Relaxed structures from a DFT study of Rh on Si's site at the 30° Shockley partial in Si (Fd-3m)

They can include metastable forms and reference structures, such as a clean host or a free molecule. Learned potentials proposed many of the starting structures, and made any amorphous part.

The defect in the dipole's cell (RhSi575, charge -1), relaxed in r2SCAN:
576
Lattice="20.5541 -18.8822 0.9265 19.5229 18.8822 -0.7957 0 0 15.3992" pbc="T T T"
Si 11.99 9.037 -0.317
Si 27.571 9.812 -0.27
Si 25.384 6.669 -0.169
Si 25.362 9.017 -0.183
Si 14.227 9.829 -0.211
Si 14.247 12.202 -0.201
Si 16.551 3.533 -0.08
Si 23.228 3.528 -0.06
Si 16.499 5.891 -0.15
Si 23.174 5.881 -0.119
Si 18.725 6.669 -0.12
Si 18.705 9.026 -0.14
Si 20.93 9.806 -0.135
Si 20.938 12.163 -0.111
Si 23.159 12.948 -0.136
Si 16.494 12.963 -0.127
Si 16.548 15.323 -0.064
Si 23.195 15.304 -0.074
Si 21.02 2.74 -0.037
Si 18.794 16.109 -0.032
Si 12.383 -0.413 0.141
Si 18.922 -0.399 0.088
Si 14.554 0.389 0.071
Si 21.129 0.385 0.071
Si 12.423 -2.782 0.265
Si 25.747 -2.751 0.275
Si 28.086 -6.659 0.414
Si 10.289 -6.041 0.431
Si 10.285 -3.732 0.433
Si 30.32 -5.834 0.517
Si 30.321 -3.446 0.465
Si 8.05 -6.737 0.55
Si 5.879 -2.776 0.665
Si 32.59 -2.703 0.812
Si 5.958 -0.394 0.841
Si 3.796 0.409 0.928
Si 39.531 -0.403 1.039
Si 37.331 0.398 1.074
Si 32.793 -0.355 1.223
Si 4.066 2.764 1.154
Si 6.334 3.531 1.239
Si 6.377 5.896 1.318
Si 33.104 3.601 1.417
Si 33.125 5.938 1.469
Si 8.626 6.65 1.52
Si 30.891 2.867 1.641
Si 28.702 6.697 1.599
Si 28.688 9.038 1.625
Si 10.875 9.844 1.584
Si 9.19 -0.627 1.714
Si 10.951 2.694 1.681
Si 13.136 5.883 1.683
Si 15.353 9.039 1.729
Si 13.175 3.518 1.765
Si 26.538 3.552 1.812
Si 19.842 5.881 1.815
Si 26.499 5.901 1.752
Si 15.366 6.675 1.757
Si 22.06 6.663 1.806
Si 22.037 9.016 1.788
Si 17.588 9.814 1.78
Si 24.253 9.798 1.751
Si 24.253 12.147 1.772
Si 17.603 12.174 1.801
Si 19.835 12.955 1.821
Si 17.68 2.745 1.869
Si 24.342 2.746 1.873
Si 19.897 3.526 1.877
Si 19.885 15.312 1.885
Si 22.112 16.107 1.873
Si 15.601 -0.401 2.045
Si 22.247 -0.401 2.011
Si 28.803 -0.378 2.011
Si 11.249 0.367 2.037
Si 17.807 0.391 2.011
Si 24.438 0.392 1.995
Si 17.957 -16.119 2.077
Si 20.185 -15.323 2.065
Si 20.234 -12.966 2.141
Si 20.175 -3.538 2.122
Si 15.726 -2.756 2.131
Si 22.391 -2.755 2.133
Si 15.814 -12.166 2.194
Si 22.465 -12.181 2.163
Si 15.817 -9.817 2.223
Si 22.483 -9.821 2.196
Si 18.033 -9.031 2.189
Si 24.715 -9.041 2.247
Si 18.012 -6.678 2.18
Si 24.705 -6.679 2.23
Si 13.57 -5.913 2.239
Si 20.228 -5.893 2.174
Si 13.528 -3.558 2.191
Si 26.897 -3.528 2.238
Si 11.386 -9.077 2.34
Si 26.936 -5.89 2.311
Si 9.171 -2.888 2.324
Si 29.12 -2.706 2.324
Si 30.876 0.611 2.261
Si 29.2 -9.849 2.407
Si 11.375 -6.737 2.365
Si 31.448 -6.656 2.47
Si 6.944 -5.961 2.494
Si 6.963 -3.622 2.54
Si 33.697 -5.896 2.651
Si 33.74 -3.531 2.715
Si 7.26 0.363 2.692
Si 36.01 -2.769 2.8
Si 2.719 -0.406 2.84
Si 0.528 0.399 2.88
Si 36.284 -0.413 3.004
Si 34.115 0.387 3.069
Si 7.479 2.705 3.147
Si 34.196 2.764 3.288
Si 32.024 6.712 3.415
Si 9.749 3.434 3.537
Si 29.793 3.711 3.54
Si 9.753 5.826 3.479
Si 29.784 6.019 3.542
Si 11.992 9.033 3.536
Si 11.988 6.652 3.581
Si 14.231 9.817 3.645
Si 27.583 9.804 3.579
Si 14.318 2.738 3.733
Si 27.651 2.772 3.734
Si 16.492 5.889 3.702
Si 23.18 5.884 3.733
Si 18.72 6.667 3.731
Si 25.39 6.678 3.683
Si 18.704 9.026 3.709
Si 25.366 9.026 3.668
Si 20.929 9.808 3.715
Si 14.253 12.184 3.662
Si 20.943 12.166 3.737
Si 16.496 12.956 3.73
Si 23.166 12.951 3.712
Si 21.023 2.743 3.815
Si 16.543 3.53 3.773
Si 23.231 3.53 3.794
Si 16.55 15.315 3.799
Si 23.214 15.309 3.771
Si 18.791 16.107 3.825
Si 18.947 -0.396 3.937
Si 21.146 0.39 3.929
Si 27.695 0.405 3.906
Si 21.276 -16.116 3.982
Si 16.88 -15.317 4.028
Si 23.518 -15.322 4.013
Si 19.055 -2.75 4.037
Si 12.23 -0.43 4.048
Si 25.522 -0.397 3.95
Si 14.444 0.386 3.954
Si 16.914 -12.961 4.1
Si 23.574 -12.963 4.09
Si 19.133 -12.174 4.077
Si 19.143 -9.818 4.11
Si 21.366 -9.034 4.118
Si 21.349 -6.677 4.108
Si 16.901 -5.894 4.106
Si 23.574 -5.897 4.14
Si 16.848 -3.542 4.057
Si 23.524 -3.541 4.08
Si 12.417 -2.777 4.122
Si 25.743 -2.745 4.127
Si 25.817 -12.187 4.16
Si 12.506 -9.84 4.239
Si 25.843 -9.819 4.185
Si 14.711 -9.034 4.159
Si 14.691 -6.684 4.154
Si 28.083 -9.037 4.304
Si 28.091 -6.657 4.261
Si 10.246 -5.921 4.288
Si 10.227 -3.559 4.296
Si 30.342 -3.447 4.303
Si 8.046 -6.731 4.402
Si 30.33 -5.836 4.358
Si 5.92 -2.796 4.508
Si 32.633 -2.731 4.641
Si 6.134 -0.433 4.628
Si 3.927 0.391 4.73
Si 30.94 0.61 4.721
Si 39.511 -0.407 4.927
Si 33.003 -0.399 4.977
Si 37.325 0.397 4.977
Si 4.084 2.755 4.994
Si 6.346 3.52 5.073
Si 33.137 3.61 5.239
Si 6.385 5.889 5.159
Si 33.139 5.947 5.314
Si 30.936 2.864 5.367
Si 8.63 6.648 5.365
Si 10.874 9.848 5.434
Si 10.923 2.68 5.547
Si 13.126 5.873 5.538
Si 28.696 6.723 5.505
Si 28.686 9.057 5.501
Si 13.159 3.504 5.62
Si 26.499 5.9 5.604
Si 15.359 6.667 5.612
Si 15.352 9.031 5.585
Si 22.036 9.017 5.638
Si 17.588 9.808 5.631
Si 24.252 9.799 5.602
Si 24.248 12.147 5.627
Si 29.003 -0.345 5.744
Si 17.683 2.748 5.717
Si 24.347 2.745 5.726
Si 19.899 3.529 5.728
Si 26.544 3.547 5.659
Si 19.844 5.884 5.665
Si 22.061 6.664 5.656
Si 17.608 12.167 5.653
Si 19.839 12.953 5.67
Si 19.894 15.311 5.733
Si 22.124 16.107 5.716
Si 17.828 0.395 5.843
Si 17.959 -16.116 5.936
Si 20.185 -15.318 5.922
Si 15.633 -0.4 5.856
Si 22.252 -0.4 5.879
Si 24.45 0.392 5.871
Si 20.236 -12.96 5.995
Si 15.825 -12.157 6.04
Si 22.465 -12.173 6.016
Si 22.487 -9.813 6.047
Si 18.037 -9.026 6.041
Si 18.014 -6.674 6.034
Si 20.23 -5.89 6.027
Si 13.535 -3.558 6.042
Si 20.176 -3.536 5.975
Si 15.732 -2.755 5.974
Si 22.392 -2.753 5.987
Si 11.092 0.347 5.988
Si 15.822 -9.809 6.074
Si 24.72 -9.031 6.098
Si 24.716 -6.667 6.079
Si 13.576 -5.911 6.083
Si 26.922 -3.505 6.081
Si 11.387 -9.071 6.169
Si 11.379 -6.735 6.169
Si 26.951 -5.874 6.157
Si 29.159 -2.683 6.156
Si 29.201 -9.85 6.255
Si 31.445 -6.651 6.324
Si 9.145 -2.878 6.303
Si 6.939 -5.967 6.353
Si 6.945 -3.628 6.421
Si 33.695 -5.899 6.506
Si 33.739 -3.535 6.577
Si 2.785 -0.405 6.643
Si 7.093 0.392 6.645
Si 36.002 -2.765 6.657
Si 0.596 0.399 6.699
Si 36.202 -0.402 6.884
Si 9.143 -0.624 6.958
Si 34.013 0.422 6.956
Si 7.449 2.724 7.018
Si 34.171 2.783 7.145
Si 9.745 5.833 7.334
Si 32.031 6.714 7.263
Si 9.732 3.443 7.393
Si 29.861 3.553 7.37
Si 29.83 5.907 7.38
Si 11.982 6.657 7.433
Si 11.989 9.039 7.388
Si 27.572 9.811 7.441
Si 25.385 6.672 7.533
Si 25.362 9.019 7.517
Si 14.229 9.822 7.499
Si 14.251 12.192 7.519
Si 14.331 2.737 7.58
Si 27.672 2.769 7.573
Si 16.55 3.535 7.622
Si 23.23 3.526 7.644
Si 16.498 5.892 7.553
Si 23.175 5.88 7.584
Si 18.724 6.67 7.582
Si 18.705 9.027 7.562
Si 20.929 9.808 7.567
Si 20.937 12.165 7.591
Si 23.158 12.949 7.566
Si 16.498 12.957 7.577
Si 16.556 15.315 7.647
Si 23.193 15.306 7.628
Si 27.878 0.425 7.694
Si 21.022 2.741 7.665
Si 18.801 16.109 7.672
Si 21.291 -16.115 7.827
Si 12.379 -0.413 7.843
Si 18.927 -0.395 7.798
Si 25.661 -0.386 7.767
Si 14.55 0.389 7.774
Si 21.138 0.387 7.791
Si 16.869 -15.317 7.881
Si 23.53 -15.323 7.854
Si 23.581 -12.963 7.935
Si 19.132 -12.173 7.929
Si 16.843 -3.537 7.909
Si 23.54 -3.53 7.927
Si 19.052 -2.749 7.889
Si 16.911 -12.96 7.952
Si 25.823 -12.191 8.005
Si 19.147 -9.816 7.961
Si 25.846 -9.821 8.033
Si 14.707 -9.035 8.01
Si 21.37 -9.03 7.969
Si 14.683 -6.685 8.007
Si 21.358 -6.672 7.957
Si 16.894 -5.891 7.958
Si 23.584 -5.889 7.988
Si 12.422 -2.782 7.966
Si 25.767 -2.739 7.971
Si 12.494 -9.823 8.089
Si 28.092 -6.653 8.111
Si 10.289 -6.04 8.133
Si 10.284 -3.731 8.134
Si 28.084 -9.035 8.153
Si 30.326 -5.822 8.211
Si 30.337 -3.429 8.158
Si 8.05 -6.737 8.256
Si 5.879 -2.776 8.366
Si 32.619 -2.716 8.493
Si 5.954 -0.394 8.543
Si 3.79 0.409 8.631
Si 39.567 -0.406 8.744
Si 37.382 0.396 8.786
Si 32.916 -0.381 8.861
Si 4.065 2.764 8.855
Si 6.333 3.531 8.939
Si 6.377 5.897 9.018
Si 33.123 3.608 9.114
Si 33.139 5.943 9.166
Si 8.626 6.654 9.22
Si 30.925 2.853 9.316
Si 28.714 6.686 9.325
Si 28.694 9.03 9.337
Si 10.873 9.857 9.285
Si 9.186 -0.627 9.414
Si 10.95 2.695 9.381
Si 13.134 5.884 9.384
Si 26.508 5.895 9.444
Si 15.353 9.038 9.437
Si 13.173 3.519 9.466
Si 26.553 3.546 9.501
Si 19.843 5.882 9.516
Si 15.365 6.675 9.461
Si 22.061 6.663 9.507
Si 22.037 9.016 9.489
Si 17.587 9.814 9.483
Si 24.254 9.798 9.452
Si 24.254 12.147 9.473
Si 17.603 12.174 9.507
Si 19.834 12.956 9.524
Si 17.681 2.745 9.57
Si 24.36 2.742 9.567
Si 19.899 3.527 9.578
Si 19.885 15.313 9.592
Si 22.112 16.108 9.577
Si 15.599 -0.401 9.747
Si 22.31 -0.394 9.709
Si 28.94 -0.342 9.695
Si 11.245 0.367 9.738
Si 17.804 0.391 9.714
Si 24.531 0.391 9.695
Si 17.965 -16.118 9.78
Si 20.189 -15.32 9.767
Si 20.238 -12.963 9.844
Si 20.186 -3.532 9.821
Si 15.726 -2.756 9.832
Si 22.406 -2.748 9.833
Si 15.824 -12.158 9.894
Si 22.468 -12.177 9.864
Si 15.824 -9.81 9.924
Si 22.487 -9.817 9.897
Si 18.039 -9.025 9.889
Si 24.719 -9.035 9.947
Si 18.019 -6.672 9.88
Si 24.714 -6.672 9.929
Si 13.57 -5.912 9.941
Si 20.236 -5.887 9.874
Si 13.528 -3.558 9.893
Si 26.918 -3.516 9.933
Si 31.053 0.601 9.869
Si 11.388 -9.076 10.046
Si 26.945 -5.88 10.009
Si 9.17 -2.887 10.025
Si 29.14 -2.684 10.022
Si 29.2 -9.844 10.107
Si 11.375 -6.736 10.068
Si 31.443 -6.638 10.177
Si 6.944 -5.962 10.198
Si 6.962 -3.622 10.242
Si 33.692 -5.876 10.36
Si 33.726 -3.504 10.432
Si 7.257 0.365 10.392
Si 36.009 -2.764 10.502
Si 2.719 -0.405 10.55
Si 0.529 0.399 10.597
Si 36.321 -0.416 10.706
Si 34.158 0.372 10.751
Si 7.478 2.706 10.848
Si 34.194 2.744 10.984
Si 32.026 6.696 11.116
Si 9.748 3.435 11.237
Si 9.752 5.828 11.179
Si 11.989 9.039 11.235
Si 29.836 3.625 11.268
Si 29.806 5.954 11.255
Si 11.986 6.656 11.28
Si 14.226 9.827 11.349
Si 27.585 9.799 11.284
Si 14.318 2.737 11.432
Si 27.659 2.781 11.424
Si 16.493 5.887 11.403
Si 23.184 5.88 11.429
Si 18.72 6.667 11.431
Si 25.396 6.67 11.379
Si 18.704 9.025 11.41
Si 25.369 9.019 11.366
Si 20.93 9.808 11.415
Si 14.244 12.199 11.367
Si 20.943 12.166 11.438
Si 16.49 12.963 11.434
Si 23.167 12.95 11.412
Si 21.031 2.741 11.511
Si 16.544 3.528 11.473
Si 23.241 3.525 11.488
Si 16.54 15.323 11.503
Si 23.215 15.309 11.473
Si 18.783 16.109 11.529
Si 18.961 -0.397 11.628
Si 21.167 0.388 11.614
Si 27.85 0.444 11.643
Si 21.275 -16.115 11.685
Si 16.872 -15.319 11.727
Si 23.517 -15.321 11.714
Si 19.058 -2.751 11.734
Si 12.228 -0.431 11.747
Si 25.645 -0.383 11.66
Si 14.44 0.386 11.653
Si 16.913 -12.966 11.801
Si 23.575 -12.962 11.791
Si 19.132 -12.174 11.778
Si 19.145 -9.817 11.811
Si 21.369 -9.03 11.818
Si 21.356 -6.672 11.807
Si 16.901 -5.897 11.806
Si 23.583 -5.888 11.839
Si 16.85 -3.543 11.756
Si 23.543 -3.529 11.778
Si 12.416 -2.778 11.823
Si 25.771 -2.737 11.828
Si 25.817 -12.185 11.86
Si 12.507 -9.852 11.94
Si 25.843 -9.817 11.886
Si 14.709 -9.04 11.86
Si 14.692 -6.689 11.854
Si 28.081 -9.033 12.004
Si 28.089 -6.652 11.963
Si 10.245 -5.921 11.989
Si 10.226 -3.56 11.997
Si 30.324 -3.422 12.018
Si 8.047 -6.735 12.104
Si 30.318 -5.815 12.066
Si 5.919 -2.794 12.209
Rh 30.662 0.436 12.24
Si 32.578 -2.63 12.32
Si 6.134 -0.431 12.331
Si 3.927 0.391 12.436
Si 39.493 -0.405 12.643
Si 32.805 -0.228 12.571
Si 37.302 0.398 12.697
Si 4.084 2.756 12.695
Si 6.347 3.521 12.773
Si 33.058 3.516 12.935
Si 6.385 5.89 12.859
Si 33.103 5.877 13.011
Si 30.896 2.565 13.075
Si 8.63 6.651 13.065
Si 10.873 9.854 13.133
Si 10.924 2.681 13.246
Si 13.126 5.873 13.235
Si 28.706 6.695 13.2
Si 28.691 9.036 13.2
Si 13.159 3.504 13.319
Si 26.502 5.893 13.303
Si 15.359 6.667 13.31
Si 15.352 9.032 13.282
Si 22.037 9.015 13.336
Si 17.587 9.809 13.33
Si 24.253 9.795 13.3
Si 24.25 12.143 13.325
Si 17.686 2.745 13.414
Si 24.351 2.744 13.425
Si 19.902 3.527 13.423
Si 26.549 3.543 13.358
Si 19.845 5.882 13.362
Si 22.063 6.662 13.351
Si 17.607 12.169 13.351
Si 19.839 12.954 13.369
Si 19.892 15.312 13.432
Si 22.122 16.107 13.416
Si 17.83 0.392 13.532
Si 24.469 0.389 13.546
Si 17.949 -16.115 13.636
Si 20.178 -15.319 13.623
Si 15.634 -0.402 13.55
Si 22.266 -0.402 13.562
Si 20.233 -12.962 13.696
Si 15.794 -12.195 13.739
Si 22.463 -12.173 13.716
Si 22.486 -9.814 13.747
Si 18.025 -9.042 13.74
Si 18.008 -6.685 13.733
Si 20.226 -5.897 13.725
Si 13.534 -3.561 13.74
Si 20.177 -3.54 13.672
Si 15.731 -2.757 13.672
Si 22.394 -2.756 13.681
Si 29.023 -0.272 13.68
Si 11.093 0.348 13.687
Si 15.807 -9.838 13.773
Si 24.719 -9.031 13.798
Si 24.716 -6.666 13.78
Si 13.575 -5.915 13.782
Si 26.929 -3.5 13.791
Si 11.387 -9.079 13.867
Si 11.379 -6.741 13.868
Si 26.949 -5.87 13.861
Si 29.156 -2.646 13.887
Si 29.201 -9.847 13.954
Si 31.438 -6.643 14.021
Si 9.145 -2.877 14.002
Si 6.938 -5.965 14.05
Si 6.945 -3.627 14.12
Si 33.676 -5.855 14.198
Si 33.701 -3.472 14.257
Si 2.78 -0.405 14.347
Si 7.097 0.393 14.344
Si 35.977 -2.749 14.355
Si 0.588 0.398 14.405
Si 36.097 -0.382 14.579
Si 33.865 0.437 14.639
Si 9.146 -0.624 14.657
Si 7.45 2.724 14.717
Si 34.148 2.78 14.848
Si 29.863 3.48 15.039
Si 9.746 5.833 15.032
Si 32.017 6.688 14.956
Si 9.734 3.444 15.092
Si 29.825 5.855 15.076
Si 11.984 6.655 15.131
Si 14.332 2.737 15.277
Si 27.651 2.77 15.294
Si 21.288 -16.116 15.526
Si 25.563 -0.403 15.496
Si 27.737 0.423 15.464
Si 16.851 -15.323 15.582
Si 23.528 -15.324 15.554
Si 23.58 -12.964 15.634
Si 19.123 -12.179 15.627
Si 16.841 -3.542 15.606
Si 23.526 -3.541 15.628
Si 19.049 -2.753 15.585
Si 16.901 -12.969 15.651
Si 25.822 -12.193 15.704
Si 19.14 -9.823 15.66
Si 25.843 -9.823 15.732
Si 14.7 -9.048 15.707
Si 21.364 -9.036 15.668
Si 14.68 -6.695 15.704
Si 21.349 -6.68 15.656
Si 16.89 -5.898 15.656
Si 23.574 -5.898 15.688
Si 12.488 -9.843 15.785
Si 28.081 -9.039 15.853
